Relaxed structures from a DFT study of these cases:
- Ge on In's site with added H near the interface of amorphous HfO2 on amorphous In2O3
- Ge on In's site near the interface of amorphous HfO2 on amorphous In2O3

They can include metastable forms and reference structures, such as a clean host or a free molecule. Learned potentials proposed many of the starting structures, and made any amorphous part.

A periodic cell (GeHf40In51O158, net moment 1 μB), relaxed in r2SCAN:
250
Lattice="11 0 0 0 11 0 0 0 26.2338" pbc="T T T"
O 10.888 9.493 0.015
O 9.534 7.138 0.221
Hf 7.713 8.177 0.205
O 5.907 9.473 0.18
Hf 5.548 5.516 0.315
O 0.044 4.579 0.36
In 9.881 0.264 0.613
O 1.095 0.816 0.56
In 1.826 5.731 0.581
O 3.897 6.517 0.589
O 7.771 0.868 0.725
O 2.747 3.686 0.985
O 2.853 9.634 1.151
In 5.775 0.315 1.379
In 0.786 2.929 1.41
O 3.81 1.255 1.587
In 4.453 8.332 1.568
O 6.496 7.216 1.684
O 8.641 9.277 1.713
O 9.918 2.006 1.895
In 10.668 8.313 1.932
In 7.928 2.853 2.032
O 5.617 4.557 2.056
O 1.442 7.226 2.109
In 2.146 0.129 2.465
O 6.132 1.943 2.683
In 4.229 3.033 2.699
O 8.302 4.763 2.838
O 0.986 4.718 2.897
O 0.18 10.187 3.034
O 5.557 9.945 3.058
O 1.371 1.928 3.271
In 6.55 5.839 3.438
In 7.447 9.029 3.384
O 4.241 7.394 3.486
In 10.124 5.322 3.628
In 2.343 6.397 3.786
O 9.992 7.463 3.822
In 10.293 1.44 3.915
O 8.25 2.009 4.14
O 3.529 4.426 4.169
O 2.632 10.507 4.498
In 6.336 0.896 4.641
In 1.612 3.559 4.631
O 7.118 7.442 4.617
O 4.357 1.891 4.67
O 10.468 3.41 4.852
In 4.161 8.95 4.906
O 7.817 10.369 4.942
In 0.722 9.541 4.997
O 2.194 8.014 5.316
O 6.406 4.799 5.362
O 1.298 5.551 5.539
O 9.123 5.414 5.617
O 10.672 0.46 5.687
In 8.253 3.45 5.663
In 8.948 7.454 5.808
In 4.774 3.549 5.886
O 5.055 10.517 6.106
In 3.213 0.779 6.15
O 6.663 2.187 6.384
O 1.887 2.548 6.43
O 10.299 8.926 6.491
In 8.921 10.592 6.669
O 4.571 7.785 6.778
In 10.754 4.848 6.863
In 6.032 6.219 6.945
In 2.594 6.666 7.004
O 4.148 5.093 7.198
O 7.423 7.871 7.27
In 0.348 1.6 7.493
O 9.623 3.089 7.464
O 4.165 2.203 7.603
O 1.869 10.901 7.597
In 5.676 9.287 7.878
O 1.471 5.012 8.142
O 9.927 6.42 8.067
In 5.95 1.292 8.228
O 7.42 10.689 8.252
O 10.126 0.143 8.364
In 2.91 3.613 8.536
O 1.605 7.692 8.531
In 0.426 9.375 8.483
O 7.162 5.282 8.589
In 8.217 7.158 9.132
O 4.685 10.763 9.069
In 8.661 3.541 9.336
O 1.439 2.191 9.358
O 6.804 2.584 9.515
In 0.447 6.185 9.533
O 6.127 8.034 9.546
In 2.75 0.434 9.574
O 9.633 8.82 9.686
In 8.774 10.823 9.975
O 3.989 4.362 10.119
O 10.349 4.463 10.081
In 5.996 4.467 10.172
O 1.348 10.073 10.328
O 9.324 1.775 10.703
O 3.554 7.524 10.982
In 0.222 2.889 11.085
Ge 5.335 7.733 11.062
O 8.356 6.844 11.178
O 3.404 1.273 11.416
O 7.663 4.058 11.398
O 0.649 7.027 11.442
O 5.69 6.092 11.59
In 1.936 8.696 11.718
O 1.783 4.374 11.751
In 9.78 8.207 11.795
In 3.602 5.506 11.896
O 8.867 10.14 12.024
O 6.603 0.543 12.138
In 7.847 2.178 12.264
O 5.611 8.919 12.306
In 4.609 0.053 12.502
O 0.753 1.717 12.786
In 8.268 5.465 12.799
In 2.783 2.663 12.942
O 10.079 4.013 12.982
In 0.442 5.563 13.035
O 4.448 3.921 13.095
O 0.245 9.144 13.168
O 3.087 9.526 13.231
In 10.328 10.993 13.357
O 9.683 6.919 13.518
In 7.188 9.933 13.473
O 3.55 6.53 13.839
O 9.226 1.663 13.919
O 6.972 2.95 14.025
O 1.557 4.021 14.322
O 3.574 1.245 14.37
O 5.268 10.287 14.369
O 7.056 5.505 14.493
Hf 0.013 2.762 14.586
Hf 4.31 8.362 14.625
O 8.86 9.39 14.714
Hf 5.524 4.122 14.764
In 2.167 10.678 14.755
O 0.803 6.448 14.936
O 6.19 7.97 14.899
O 7.188 0.418 15.248
O 0.406 0.643 15.169
Hf 10.487 8.015 15.19
Hf 2.549 5.603 15.513
O 1.247 8.966 15.627
Hf 8.001 2.225 15.662
O 9.584 3.709 15.666
O 3.648 3.905 15.85
Hf 5.027 0.591 16.022
O 3.671 9.854 16.129
O 9.196 6.562 16.245
Hf 7.126 6.811 16.201
O 5.941 2.614 16.279
O 3.484 7.303 16.274
O 0.903 2.601 16.57
O 5.71 5.366 16.576
Hf 8.23 10.166 16.584
O 9.277 0.924 16.681
O 9.991 9.126 16.978
Hf 9.352 4.823 17.327
O 7.256 8.499 17.324
Hf 2.341 8.643 17.323
Hf 0.189 0.927 17.426
O 1.928 5.152 17.385
O 3.599 1.169 17.455
O 6.248 10.872 17.452
Hf 2.65 3.163 17.576
O 8.04 3.275 17.558
Hf 6.248 4.065 17.981
O 1.352 10.371 18.031
O 0.812 7.489 18.075
O 7.612 5.71 18.199
O 4.443 3.434 18.537
O 10.674 4.538 18.735
O 8.537 10.257 18.792
O 1.555 1.751 18.912
Hf 10.261 8.681 18.971
Hf 6.552 9.72 19.046
O 10.127 1.608 19.056
O 3.275 9.095 19.119
Hf 2.979 0.22 19.324
Hf 1.316 5.867 19.318
O 5.871 7.911 19.432
O 2.176 3.94 19.606
O 3.242 6.295 19.634
O 9.046 7.357 19.777
O 4.995 10.798 19.872
Hf 0.276 3.008 20.115
O 6.148 4.538 20.06
Hf 7.167 6.469 20.194
Hf 8.961 0.617 20.413
O 10.546 10.06 20.385
Hf 4.12 3.725 20.505
Hf 4.073 7.746 20.534
O 7.236 1.843 20.566
O 0.497 7.596 20.563
O 3.696 1.752 20.752
O 7.209 10.274 21.006
O 0.336 5.014 21.137
O 8.49 5.194 21.218
O 2.025 10.776 21.162
O 9.611 2.544 21.315
Hf 5.661 0.821 21.515
O 5.508 6.698 21.526
Hf 7.497 3.536 21.788
Hf 9.922 6.612 21.821
Hf 0.911 9.206 21.811
O 1.139 2.556 21.95
O 3.222 4.748 21.981
O 7.853 7.614 21.963
O 5.406 2.896 22.116
O 2.798 8.11 22.051
O 9.266 0.205 22.371
O 10.038 8.592 22.651
O 4.289 10.974 22.71
Hf 2.51 1.113 22.787
Hf 8.05 9.601 22.86
Hf 1.333 4.505 22.995
O 6.508 4.814 23.163
O 0.662 6.524 23.172
Hf 10.245 1.84 23.251
Hf 6.547 6.822 23.383
O 6.798 0.332 23.498
O 8.204 2.775 23.467
O 0.805 0.592 23.642
Hf 4.48 4.416 23.599
O 6.172 8.851 23.576
O 3.042 2.834 23.813
O 9.216 6.316 23.853
O 1.197 9.062 23.859
O 10.754 3.716 23.957
O 4.616 6.443 24.003
Hf 2.667 7.331 24.016
O 2.516 5.259 24.486
Hf 5.056 10.319 24.515
Hf 10.49 7.91 24.687
O 8.583 9.032 24.787
O 3.124 0.424 24.855
O 3.576 8.921 24.899
O 9.413 1.165 25.005
Hf 7.473 1.787 25.086
In 9.418 4.814 25.348
O 6.912 6.564 25.437
O 5.001 3.907 25.492
O 5.513 1.139 25.577
O 1.319 7.4 25.604
Hf 1.852 10.04 25.635
In 3.572 2.239 25.871
O 7.883 3.582 26.148

A periodic cell (GeHf40In51O158, charge +3), relaxed in HSE06:
250
Lattice="11 0 0 0 11 0 0 0 26.2338" pbc="T T T"
O 10.866 9.514 0.042
Hf 5.497 5.549 0.322
O 9.502 7.207 0.342
Hf 7.697 8.146 0.279
O 5.783 9.478 0.305
O 10.951 4.554 0.434
In 9.818 0.246 0.643
O 1.052 0.869 0.555
O 3.797 6.485 0.565
O 7.736 0.85 0.743
In 1.726 5.706 0.707
O 2.704 3.69 0.987
O 2.744 9.752 1.114
In 0.762 2.885 1.347
In 5.742 0.363 1.416
In 4.216 8.339 1.385
O 3.807 1.316 1.616
O 6.463 7.179 1.659
O 8.616 9.349 1.752
O 9.906 1.984 1.899
In 10.687 8.389 1.938
In 7.953 2.87 2.021
O 5.592 4.636 2.081
O 1.475 7.342 2.111
In 2.126 0.207 2.457
O 6.144 2.045 2.652
In 4.236 3.107 2.69
O 1.035 4.863 2.884
O 8.299 4.715 3.017
O 0.199 10.249 3.08
O 1.366 2.02 3.257
O 5.653 10.257 3.3
In 6.587 5.926 3.406
O 4.183 7.638 3.379
In 7.454 9.215 3.42
In 10.16 5.397 3.586
In 2.36 6.542 3.793
O 10.04 7.5 3.791
In 10.328 1.512 3.918
O 8.293 2.027 4.127
O 3.541 4.536 4.155
O 7.174 7.557 4.535
O 2.67 10.639 4.515
In 6.375 1.006 4.595
In 1.629 3.671 4.593
O 4.405 2.029 4.675
O 10.486 3.514 4.796
In 4.201 9.122 4.851
In 0.784 9.651 5.014
O 7.838 10.437 5.063
O 2.231 8.134 5.322
O 6.425 4.989 5.371
In 8.305 3.618 5.497
O 9.198 5.545 5.648
O 1.365 5.648 5.551
O 10.728 0.546 5.691
In 8.967 7.578 5.688
In 4.799 3.729 5.822
In 3.248 0.931 6.134
O 5.071 10.697 6.22
O 6.736 2.384 6.272
O 1.915 2.631 6.383
O 10.349 8.985 6.472
O 4.653 7.93 6.625
In 9.014 10.662 6.691
In 10.812 4.994 6.874
In 6.058 6.366 6.988
In 2.661 6.782 6.976
O 4.205 5.237 7.215
O 7.51 7.985 7.241
O 9.725 3.212 7.448
In 0.388 1.722 7.456
O 4.247 2.368 7.549
O 1.936 10.995 7.614
In 5.756 9.409 7.792
In 6.078 1.489 8.028
O 1.546 5.054 8.131
O 10.068 6.479 8.187
O 10.228 0.232 8.34
O 7.468 10.836 8.273
In 3.006 3.716 8.533
O 1.697 7.737 8.532
In 0.473 9.376 8.483
O 7.245 5.4 8.581
In 8.338 7.26 9.041
O 4.781 0.017 9.128
O 5.766 7.9 9.243
O 1.502 2.3 9.346
In 8.762 3.65 9.3
O 6.875 2.7 9.465
In 2.643 0.508 9.568
In 0.627 6.157 9.607
O 9.669 8.962 9.616
In 8.914 0.001 9.954
In 6.067 4.578 10.112
O 4.081 4.38 10.159
O 10.366 4.551 10.185
O 1.393 10.067 10.357
O 9.416 1.94 10.656
Ge 5.253 7.877 10.899
In 5.303 0.386 11.111
In 0.357 2.949 11.108
O 8.046 7.348 11.08
O 3.522 7.525 11.123
O 3.487 1.214 11.391
O 0.539 7.163 11.408
O 7.664 4.368 11.45
O 1.674 4.686 11.611
O 5.668 6.282 11.599
O 5.769 9.397 11.633
In 9.766 8.295 11.716
In 1.946 8.719 11.794
In 3.604 5.425 11.957
O 8.985 10.255 11.95
O 6.908 0.947 12.132
In 8.243 2.623 12.402
In 7.616 6.071 12.675
O 0.9 1.59 12.752
O 10.2 3.702 12.928
In 0.161 5.532 12.882
In 2.962 2.334 13.117
O 4.451 3.777 13.106
O 0.248 9.089 13.208
In 7.278 10.21 13.271
O 9.491 6.879 13.366
O 3.136 9.179 13.445
In 10.413 10.954 13.365
O 6.115 8.479 13.906
O 9.223 1.527 13.976
O 3.647 6.246 13.981
O 7.125 3.192 14.166
O 1.632 3.84 14.229
O 6.642 5.835 14.484
O 3.681 1.001 14.569
Hf 0.087 2.633 14.582
O 8.855 9.384 14.619
Hf 4.2 8.068 14.718
Hf 5.454 4.126 14.83
O 0.694 6.333 14.76
In 2.216 10.486 14.8
O 6.912 0.262 15.109
O 0.483 0.545 15.149
Hf 10.434 7.967 15.118
O 6.252 8.382 15.348
Hf 2.38 5.421 15.497
Hf 7.963 2.092 15.661
O 9.622 3.518 15.682
O 1.209 8.83 15.674
O 3.613 3.829 15.903
O 3.816 9.701 16.071
Hf 4.92 0.607 16.22
O 9.129 6.368 16.175
O 5.902 2.508 16.289
O 3.333 7.127 16.332
Hf 7.151 6.681 16.379
Hf 8.116 9.988 16.507
O 9.198 0.712 16.612
O 0.917 2.479 16.589
O 5.729 5.234 16.668
O 9.865 8.913 16.921
Hf 9.364 4.652 17.314
Hf 0.13 0.844 17.438
O 1.775 5.023 17.37
Hf 2.275 8.532 17.396
O 8.026 3.138 17.523
O 7.254 8.342 17.474
O 6.297 10.784 17.465
O 3.587 1.087 17.592
Hf 2.59 3.104 17.666
O 1.338 10.316 17.972
Hf 6.258 3.927 18.054
O 0.758 7.419 18.113
O 7.64 5.575 18.219
O 4.425 3.344 18.569
O 10.627 4.428 18.771
O 8.533 10.149 18.788
O 1.503 1.662 18.948
O 10.069 1.538 19.039
Hf 10.154 8.586 18.978
Hf 6.544 9.646 19.101
O 3.199 9.04 19.173
Hf 2.919 0.127 19.434
Hf 1.246 5.784 19.362
O 5.817 7.851 19.497
O 2.153 3.869 19.627
O 3.154 6.276 19.597
O 8.961 7.291 19.824
O 4.973 10.723 19.901
O 6.126 4.463 20.086
Hf 0.234 2.914 20.152
Hf 7.12 6.402 20.266
Hf 8.948 0.527 20.432
O 10.53 9.965 20.369
Hf 4.112 3.625 20.545
O 7.223 1.775 20.597
O 0.409 7.488 20.577
Hf 4.014 7.662 20.573
O 3.655 1.663 20.807
O 7.211 10.213 21.028
O 0.301 4.91 21.151
O 1.962 10.7 21.238
O 9.605 2.424 21.339
O 8.455 5.118 21.26
Hf 5.657 0.743 21.552
O 5.45 6.625 21.563
Hf 7.461 3.47 21.839
Hf 0.857 9.088 21.831
Hf 9.889 6.526 21.876
O 1.111 2.454 21.985
O 3.215 4.686 21.966
O 7.807 7.529 22.027
O 5.394 2.822 22.132
O 2.74 8.04 22.085
O 9.285 0.107 22.393
O 9.993 8.502 22.68
O 4.269 10.91 22.739
Hf 2.513 1.069 22.825
Hf 8.028 9.538 22.908
Hf 1.333 4.438 22.997
O 0.662 6.455 23.14
O 6.466 4.774 23.185
Hf 10.245 1.745 23.283
Hf 6.471 6.792 23.431
O 6.777 0.294 23.505
O 8.229 2.751 23.508
Hf 4.436 4.397 23.627
O 6.137 8.825 23.625
O 0.839 0.544 23.791
O 3.026 2.811 23.817
O 9.253 6.238 23.938
O 1.125 8.992 23.898
O 10.783 3.616 23.989
O 4.571 6.421 24.062
Hf 2.59 7.281 24.077
O 2.51 5.207 24.453
Hf 5.015 10.292 24.558
Hf 10.436 7.858 24.749
O 8.539 8.983 24.824
O 3.157 0.456 24.873
O 9.38 1.09 25.018
O 3.486 8.922 24.954
Hf 7.453 1.739 25.104
In 9.424 4.655 25.294
O 4.99 3.899 25.52
O 6.885 6.563 25.453
O 5.506 1.114 25.594
O 1.207 7.245 25.619
Hf 1.758 10.16 25.555
In 3.585 2.263 25.888
O 7.894 3.528 26.172

A periodic cell (GeHf40In51O158, charge +2, net moment 1 μB), relaxed in HSE06:
250
Lattice="11 0 0 0 11 0 0 0 26.2338" pbc="T T T"
O 10.899 9.521 0.048
Hf 5.357 5.571 0.189
O 9.509 7.245 0.344
Hf 7.722 8.228 0.273
O 5.819 9.533 0.26
O 10.956 4.565 0.392
In 9.826 0.252 0.622
O 1.088 0.873 0.557
O 3.748 6.595 0.621
O 7.734 0.889 0.728
In 1.679 5.755 0.785
O 2.703 3.734 0.984
O 2.789 9.733 1.15
In 5.735 0.42 1.377
In 0.761 2.91 1.362
In 4.342 8.4 1.503
O 3.787 1.344 1.59
O 8.651 9.434 1.737
O 6.509 7.491 1.846
O 9.921 1.989 1.868
In 7.963 2.869 1.976
O 5.535 4.767 2.001
In 10.643 8.433 1.975
O 1.387 7.336 2.216
In 2.139 0.209 2.47
O 6.108 2.132 2.599
In 4.211 3.167 2.645
O 0.964 4.819 2.864
O 8.251 4.694 3.077
O 0.204 10.261 3.123
O 5.624 10.268 3.214
O 1.348 2.009 3.271
In 6.545 5.972 3.376
In 7.387 9.123 3.361
O 4.172 7.647 3.483
In 10.136 5.425 3.618
O 9.865 7.505 3.759
In 10.303 1.462 3.895
In 2.35 6.546 3.854
O 8.268 1.973 4.033
O 3.465 4.564 4.133
In 6.343 0.98 4.509
O 2.653 10.617 4.529
O 4.347 2.043 4.608
In 1.558 3.662 4.609
O 7.059 7.552 4.645
O 10.409 3.488 4.779
In 4.183 9.118 4.968
O 7.833 10.403 4.959
In 0.778 9.672 5.081
In 8.244 3.639 5.336
O 6.362 4.987 5.3
O 2.215 8.122 5.399
O 1.254 5.638 5.541
O 10.689 0.539 5.703
O 9.154 5.544 5.674
In 8.897 7.582 5.717
In 4.742 3.744 5.765
In 3.198 0.948 6.114
O 6.71 2.415 6.146
O 5.049 10.732 6.196
O 1.833 2.619 6.401
O 10.305 8.957 6.473
In 8.966 10.644 6.642
O 4.629 7.983 6.794
In 10.729 4.953 6.934
In 6.044 6.374 6.89
In 2.595 6.758 7.034
O 4.178 5.273 7.162
O 7.454 7.934 7.327
O 4.225 2.417 7.444
In 0.333 1.659 7.516
O 9.688 3.159 7.507
O 1.883 10.967 7.599
In 6.029 1.416 7.801
In 5.714 9.418 7.959
O 1.526 5.048 8.124
O 7.409 10.82 8.068
O 10.031 6.441 8.253
O 10.143 0.163 8.377
In 2.945 3.657 8.506
O 7.199 5.335 8.54
O 1.641 7.719 8.584
In 0.403 9.355 8.552
O 4.723 0.088 9.026
In 8.294 7.216 9.109
O 1.5 2.229 9.35
In 8.738 3.56 9.369
O 6.633 2.513 9.502
In 2.673 0.425 9.581
O 5.904 8.129 9.623
In 0.612 6.108 9.659
O 9.624 8.912 9.693
In 6.023 4.564 10.045
In 8.775 10.897 10.008
O 4.049 4.267 10.131
O 10.403 4.456 10.16
O 1.423 10.012 10.384
O 9.362 1.88 10.648
In 5.525 1.131 10.792
O 6.834 10.484 10.821
In 0.386 2.896 11.124
O 8.097 7.231 11.152
O 3.583 7.44 11.242
Ge 5.34 7.769 11.22
O 3.579 1.265 11.313
O 7.705 4.239 11.316
O 0.548 7.147 11.44
O 1.68 4.694 11.575
O 5.706 6.054 11.589
In 9.774 8.272 11.799
In 1.974 8.671 11.832
In 3.625 5.323 11.97
O 9.035 10.238 12.095
O 6.787 1.118 12.415
In 8.343 2.595 12.448
In 7.73 5.89 12.668
O 5.749 8.61 12.731
O 0.987 1.646 12.779
O 10.212 3.705 12.927
In 0.246 5.509 12.941
In 3.013 2.247 13.088
O 4.5 3.668 13.064
In 7.159 10.154 13.173
O 0.274 9.021 13.289
O 9.548 6.798 13.407
O 3.148 9.147 13.464
In 10.278 10.79 13.655
O 9.295 1.55 14.037
O 3.871 6.112 14.03
O 7.197 3.239 14.17
O 1.628 3.924 14.232
O 6.72 5.799 14.436
O 3.685 0.976 14.584
Hf 0.145 2.635 14.584
O 8.862 9.325 14.644
Hf 4.401 8.053 14.65
Hf 5.471 4.149 14.788
O 0.784 6.363 14.795
In 2.245 10.43 14.792
O 6.931 0.226 15.08
O 0.536 0.538 15.182
Hf 10.466 7.914 15.171
O 6.225 8.306 15.333
Hf 2.47 5.44 15.504
Hf 7.989 2.103 15.669
O 9.666 3.535 15.702
O 1.202 8.847 15.736
O 3.639 3.796 15.89
O 3.865 9.704 16.061
Hf 4.945 0.587 16.198
O 9.14 6.416 16.186
O 5.931 2.518 16.261
Hf 7.112 6.773 16.318
O 3.392 7.171 16.26
Hf 8.101 9.965 16.499
O 9.209 0.69 16.604
O 0.949 2.47 16.587
O 5.737 5.274 16.625
O 9.906 8.96 16.951
Hf 9.36 4.695 17.306
Hf 0.16 0.823 17.432
O 1.864 5.04 17.383
Hf 2.349 8.535 17.368
O 8.036 3.162 17.52
O 6.322 10.768 17.461
O 3.631 1.089 17.595
Hf 2.622 3.091 17.644
O 7.371 8.339 17.576
Hf 6.268 3.968 18.016
O 1.407 10.326 17.98
O 0.808 7.43 18.125
O 7.631 5.596 18.23
O 4.448 3.364 18.551
O 10.655 4.452 18.745
O 8.556 10.18 18.818
O 1.523 1.656 18.943
O 10.09 1.545 19.025
Hf 10.181 8.588 18.974
Hf 6.579 9.639 19.101
O 3.228 9.011 19.199
Hf 1.286 5.79 19.35
Hf 2.944 0.115 19.413
O 5.832 7.851 19.544
O 2.168 3.859 19.618
O 3.208 6.242 19.637
O 9.024 7.26 19.85
O 4.994 10.73 19.883
Hf 0.254 2.924 20.125
O 6.139 4.473 20.079
Hf 7.142 6.401 20.251
Hf 8.965 0.538 20.416
O 10.563 9.967 20.368
Hf 4.121 3.635 20.517
O 7.237 1.776 20.59
O 0.457 7.497 20.602
Hf 4.043 7.642 20.614
O 3.678 1.669 20.795
O 7.213 10.219 21.036
O 0.328 4.928 21.141
O 1.999 10.688 21.236
O 9.619 2.445 21.32
O 8.462 5.128 21.28
Hf 5.661 0.749 21.524
O 5.484 6.608 21.636
Hf 7.479 3.468 21.822
Hf 0.881 9.096 21.84
Hf 9.897 6.549 21.858
O 1.119 2.458 21.97
O 3.225 4.685 21.952
O 7.831 7.555 22.012
O 5.406 2.841 22.12
O 2.76 7.999 22.132
O 9.297 0.117 22.376
O 10.015 8.518 22.688
O 4.291 10.91 22.726
Hf 2.523 1.063 22.808
Hf 8.041 9.547 22.895
Hf 1.333 4.447 22.984
O 6.513 4.747 23.232
O 0.582 6.432 23.209
Hf 10.261 1.745 23.26
O 6.795 0.282 23.503
O 8.246 2.735 23.483
Hf 6.595 6.755 23.476
Hf 4.458 4.388 23.58
O 6.179 8.79 23.656
O 0.845 0.532 23.753
O 3.027 2.81 23.805
O 9.125 6.276 23.94
O 1.154 8.975 23.918
O 10.781 3.623 23.967
Hf 2.63 7.287 24.126
O 4.673 6.368 24.209
O 2.546 5.224 24.404
Hf 5.046 10.29 24.544
Hf 10.45 7.863 24.753
O 8.579 9.028 24.826
O 3.159 0.441 24.858
O 9.394 1.091 25.002
O 3.523 8.925 24.954
Hf 7.462 1.74 25.077
In 9.422 4.664 25.259
O 4.952 3.872 25.494
O 5.503 1.139 25.557
O 6.88 6.597 25.578
O 1.229 7.258 25.645
Hf 1.8 10.133 25.588
In 3.543 2.257 25.868
O 7.91 3.528 26.139

A periodic cell (GeHf40In51O158, charge +2, net moment 1 μB), relaxed in HSE06:
250
Lattice="11 0 0 0 11 0 0 0 26.2338" pbc="T T T"
O 10.864 9.519 0.039
O 9.509 7.201 0.33
Hf 7.704 8.134 0.274
O 5.773 9.462 0.322
O 10.961 4.556 0.424
Hf 5.553 5.524 0.353
In 9.815 0.248 0.645
O 1.044 0.879 0.561
In 1.755 5.69 0.642
O 3.843 6.453 0.552
O 7.733 0.855 0.744
O 2.707 3.685 0.995
O 2.716 9.755 1.105
In 4.168 8.33 1.34
In 5.742 0.352 1.424
In 0.757 2.898 1.372
O 3.804 1.309 1.623
O 6.534 7.119 1.654
O 8.627 9.354 1.737
O 9.902 1.984 1.91
In 10.711 8.372 1.922
In 7.949 2.867 2.037
O 5.61 4.616 2.117
O 1.5 7.306 2.078
In 2.117 0.207 2.456
O 6.144 2.03 2.656
In 4.237 3.097 2.702
O 1.029 4.835 2.888
O 8.307 4.699 3.059
O 0.21 10.226 3.079
O 1.364 2.011 3.27
O 4.194 7.639 3.336
O 5.674 10.254 3.311
In 6.601 5.926 3.434
In 7.487 9.227 3.416
In 10.174 5.393 3.608
In 2.375 6.521 3.774
O 10.049 7.496 3.776
In 10.323 1.507 3.931
O 8.29 2.019 4.132
O 3.537 4.544 4.158
O 7.192 7.575 4.529
O 2.685 10.634 4.511
In 6.379 1 4.606
In 1.625 3.666 4.609
O 4.407 2.043 4.676
O 10.481 3.501 4.804
In 4.222 9.119 4.819
In 0.799 9.644 5.02
O 7.865 10.434 5.068
O 2.242 8.117 5.29
O 6.433 5.011 5.4
In 8.316 3.624 5.5
O 1.352 5.642 5.55
O 10.733 0.531 5.694
O 9.22 5.55 5.668
In 8.971 7.579 5.685
In 4.806 3.747 5.824
In 3.258 0.927 6.135
O 5.098 10.716 6.202
O 6.745 2.396 6.266
O 1.911 2.614 6.382
O 10.363 8.97 6.474
O 4.668 7.945 6.576
In 9.025 10.644 6.711
In 10.818 4.992 6.913
In 2.664 6.779 6.961
In 6.047 6.376 7.052
O 4.206 5.249 7.22
O 7.533 7.97 7.261
O 9.717 3.202 7.448
In 0.39 1.709 7.465
O 4.258 2.39 7.526
O 1.941 10.981 7.603
In 5.754 9.407 7.789
In 6.085 1.486 8.002
O 1.567 5.039 8.131
O 10.133 6.49 8.221
O 7.471 10.825 8.275
O 10.235 0.221 8.354
O 1.726 7.721 8.531
In 0.48 9.343 8.5
In 3.014 3.698 8.551
O 7.274 5.361 8.591
In 8.388 7.223 9.042
O 4.774 0.036 9.061
O 5.659 7.801 9.148
O 1.502 2.285 9.344
In 8.751 3.619 9.312
O 6.85 2.66 9.495
In 2.64 0.488 9.565
O 9.675 8.966 9.625
In 0.697 6.116 9.659
In 8.921 10.983 9.982
O 10.38 4.513 10.149
In 6.072 4.57 10.132
O 4.085 4.351 10.174
O 1.411 10.04 10.351
O 9.397 1.928 10.666
Ge 5.201 7.86 10.831
In 5.346 0.454 11.026
In 0.356 2.939 11.123
O 8.053 7.337 11.058
O 3.484 7.491 11.121
O 3.512 1.218 11.351
O 0.525 7.183 11.419
O 5.742 9.431 11.385
O 7.66 4.385 11.475
O 5.654 6.275 11.542
O 1.658 4.753 11.558
In 9.758 8.298 11.727
In 1.951 8.725 11.829
In 3.609 5.417 11.98
O 8.926 10.229 11.98
O 6.883 0.935 12.178
In 8.221 2.628 12.413
In 7.56 6.14 12.692
O 0.953 1.644 12.757
O 10.198 3.712 12.916
In 0.152 5.543 12.896
In 2.983 2.306 13.1
O 4.455 3.751 13.093
O 0.25 9.1 13.219
In 7.167 10.137 13.269
O 9.48 6.893 13.379
O 6.065 8.388 13.527
O 3.18 9.156 13.45
In 10.25 10.854 13.545
O 9.225 1.563 13.982
O 3.771 6.188 14.029
O 7.096 3.179 14.171
O 1.621 3.899 14.217
O 6.682 5.809 14.523
O 3.672 0.994 14.573
Hf 0.109 2.642 14.557
O 8.852 9.394 14.626
Hf 4.351 8.074 14.732
Hf 5.44 4.152 14.83
O 0.715 6.359 14.755
In 2.209 10.454 14.755
O 6.89 0.255 15.114
O 0.487 0.547 15.144
Hf 10.425 7.943 15.149
Hf 2.405 5.449 15.494
O 6.173 8.336 15.632
Hf 7.952 2.099 15.663
O 9.629 3.528 15.675
O 1.184 8.839 15.674
O 3.604 3.827 15.906
O 3.796 9.722 16.067
Hf 4.907 0.592 16.214
O 9.139 6.411 16.2
O 5.896 2.51 16.309
O 3.331 7.149 16.323
Hf 7.119 6.726 16.424
Hf 8.077 9.971 16.518
O 9.175 0.7 16.596
O 0.919 2.474 16.577
O 5.712 5.247 16.692
O 9.902 9 16.918
Hf 9.361 4.667 17.297
Hf 0.119 0.839 17.422
O 1.777 5.034 17.367
Hf 2.275 8.548 17.362
O 8.026 3.15 17.515
O 6.268 10.72 17.47
O 3.604 1.101 17.609
Hf 2.583 3.112 17.657
O 7.49 8.315 17.656
O 1.367 10.352 17.953
Hf 6.25 3.927 18.051
O 0.736 7.438 18.1
O 7.636 5.568 18.248
O 4.41 3.366 18.574
O 10.62 4.437 18.761
O 8.53 10.225 18.812
O 1.496 1.674 18.944
O 10.066 1.554 19.035
Hf 10.103 8.586 18.951
Hf 6.564 9.639 19.123
O 3.176 9.042 19.17
Hf 1.233 5.8 19.345
Hf 2.912 0.133 19.415
O 5.799 7.845 19.467
O 2.139 3.879 19.631
O 3.146 6.269 19.6
O 8.991 7.258 19.879
O 4.963 10.711 19.914
Hf 0.23 2.926 20.142
O 6.117 4.458 20.096
Hf 7.116 6.398 20.248
O 10.527 9.957 20.343
Hf 8.948 0.549 20.434
Hf 4.096 3.64 20.544
Hf 4.003 7.672 20.547
O 7.215 1.783 20.608
O 0.42 7.488 20.568
O 3.656 1.673 20.805
O 7.203 10.225 21.049
O 0.285 4.918 21.151
O 1.949 10.721 21.238
O 9.603 2.438 21.343
O 8.431 5.124 21.28
Hf 5.642 0.751 21.544
O 5.446 6.632 21.538
Hf 7.438 3.481 21.849
Hf 0.85 9.094 21.8
Hf 9.883 6.533 21.856
O 1.105 2.466 21.987
O 3.2 4.695 21.978
O 7.791 7.548 22.031
O 5.378 2.831 22.143
O 2.743 8.065 22.069
O 9.296 0.11 22.395
O 9.991 8.506 22.667
O 4.266 10.923 22.747
Hf 2.505 1.08 22.821
Hf 8.03 9.544 22.911
Hf 1.323 4.45 22.995
O 0.677 6.473 23.128
O 6.447 4.784 23.197
Hf 10.24 1.759 23.284
Hf 6.437 6.809 23.407
O 6.779 0.307 23.525
O 8.222 2.765 23.518
Hf 4.423 4.404 23.637
O 6.132 8.84 23.635
O 0.838 0.57 23.81
O 3.018 2.818 23.826
O 9.273 6.242 23.936
O 1.12 9.013 23.878
O 10.775 3.628 23.99
O 4.532 6.441 24.004
Hf 2.581 7.297 24.048
O 2.489 5.215 24.477
Hf 5.011 10.303 24.56
Hf 10.438 7.863 24.731
O 8.548 8.988 24.823
O 3.156 0.463 24.876
O 9.376 1.108 25.025
O 3.478 8.927 24.957
Hf 7.447 1.746 25.107
In 9.421 4.667 25.297
O 6.869 6.577 25.428
O 4.991 3.903 25.528
Hf 1.743 10.173 25.538
O 5.501 1.115 25.609
O 1.213 7.27 25.609
In 3.581 2.264 25.894
O 7.878 3.554 26.19
